Relaxed surfaces of RuAsTe (P21/c)

Miller indices refer to the conventional cell with roughly a = 6.4 Å, b = 6.3 Å, c = 6.4 Å, beta = 113.5°. A slab's termination, or an adsorbate's site, needn't be the most stable one. Unless it was free, the lattice is the bulk crystal's, which may come from another functional.

A (100) slab (8 As, 8 Ru and 8 Te atoms), relaxed in r2SCAN:
24
Lattice="6.3269 0 0 0 6.4395 0 0 0 24.3286" pbc="T T F"
Te 2.4 0.01 7.175
Te 0.764 3.23 7.175
Ru 6.324 0.864 8.034
Ru 3.166 4.084 8.034
As 4.065 1.8 8.341
As 5.426 5.02 8.341
As 0.913 1.476 10.093
As 2.25 4.696 10.093
Ru 3.119 2.452 10.485
Ru 0.044 5.672 10.485
Te 3.952 0.029 11.246
Te 5.538 3.249 11.246
Te 2.374 2.51 13.082
Te 0.789 5.73 13.082
Ru 3.208 0.087 13.843
Ru 6.283 3.307 13.843
As 5.414 1.063 14.236
As 4.077 4.283 14.236
As 2.262 0.739 15.988
As 0.901 3.959 15.988
Ru 0.003 1.675 16.295
Ru 3.161 4.895 16.295
Te 3.927 2.53 17.153
Te 5.563 5.749 17.153

A (001) slab (8 As, 8 Ru and 8 Te atoms), relaxed in r2SCAN:
24
Lattice="6.3269 0 0 0 6.3961 0 0 0 24.656" pbc="T T F"
Te 5.543 3.145 7.226
As 4.117 6.354 7.599
Ru 3.188 2.082 7.831
Ru 6.203 5.483 8.229
As 0.923 1.298 8.33
Te 2.359 4.519 8.483
Te 3.975 1.873 10.228
As 5.415 5.034 10.394
Ru 0.071 0.847 10.6
Ru 3.225 4.258 11.111
As 2.261 0.079 11.323
Te 0.794 3.248 11.519
Te 5.533 0.592 13.137
As 4.066 3.761 13.333
Ru 3.102 5.978 13.545
Ru 6.256 2.993 14.056
As 0.912 5.202 14.262
Te 2.352 1.966 14.428
Te 3.968 5.716 16.173
As 5.403 2.541 16.326
Ru 0.124 4.753 16.427
Ru 3.139 1.758 16.825
As 2.21 3.881 17.057
Te 0.784 0.694 17.43

A (010) slab (8 As, 8 Ru and 8 Te atoms), relaxed in r2SCAN:
24
Lattice="6.3961 0 0 -2.5567 5.9102 0 0 0 25.7277" pbc="T T F"
As 5.003 0.945 7.217
Te 0.631 3.765 7.268
Ru 2.976 4.758 8.215
Ru 0.754 1.217 8.281
Te 3.235 2.154 8.846
As -1.171 4.91 9.035
As 0.09 1.969 10.369
Te 1.996 5.114 10.509
Ru -0.407 4.17 11.238
Ru 4.277 1.731 11.342
Te 1.88 0.786 12.067
As 3.773 3.942 12.196
As 5.051 0.987 13.532
Te 0.601 3.741 13.661
Ru 2.999 4.686 14.385
Ru 0.871 1.214 14.49
Te 3.275 2.159 15.219
As -1.188 4.924 15.359
As 0.107 1.955 16.693
Te 1.956 5.109 16.882
Ru -0.525 4.172 17.446
Ru 4.254 1.803 17.512
Te 1.909 0.81 18.46
As 3.725 3.9 18.511

A (11-1) slab (12 As, 12 Ru and 12 Te atoms), relaxed in r2SCAN:
36
Lattice="7.0478 0 0 -3.4844 8.2945 0 0 0 26.3578" pbc="T T F"
As 0.094 5.174 7.255
Te 3.484 5.937 7.513
Te 1.724 2.21 8.209
As 5.383 2.481 8.602
Ru -1.463 4.83 8.995
Ru 1.446 4.902 9.123
Ru 6.721 0.61 9.164
Ru 3.811 0.831 9.217
As 1.674 7.217 9.828
Te -1.656 7.415 9.759
Te 3.561 4.454 10.763
As -0.072 4.453 10.947
As 3.547 1.8 11.32
Te -0.079 1.772 11.467
Te 1.673 7.111 12.531
As -1.69 7.287 12.497
Ru 1.987 1.338 13.118
Ru 4.982 1.378 13.24
Ru -0.299 5.43 13.182
Ru 3.783 5.58 13.176
Te 1.812 3.899 13.827
As 5.174 3.723 13.861
Te 0 0.943 14.89
As 3.422 0.916 15.038
As 3.557 6.556 15.41
Te -0.077 6.556 15.595
As 1.811 3.793 16.53
Te 5.14 3.595 16.598
Ru 3.157 1.885 17.14
Ru 0.248 2.105 17.194
Ru 2.039 6.108 17.235
Ru -2.1 6.18 17.363
As 1.585 0.235 17.756
Te 5.244 0.506 18.149
Te 0 5.073 18.845
As 3.39 5.836 19.102
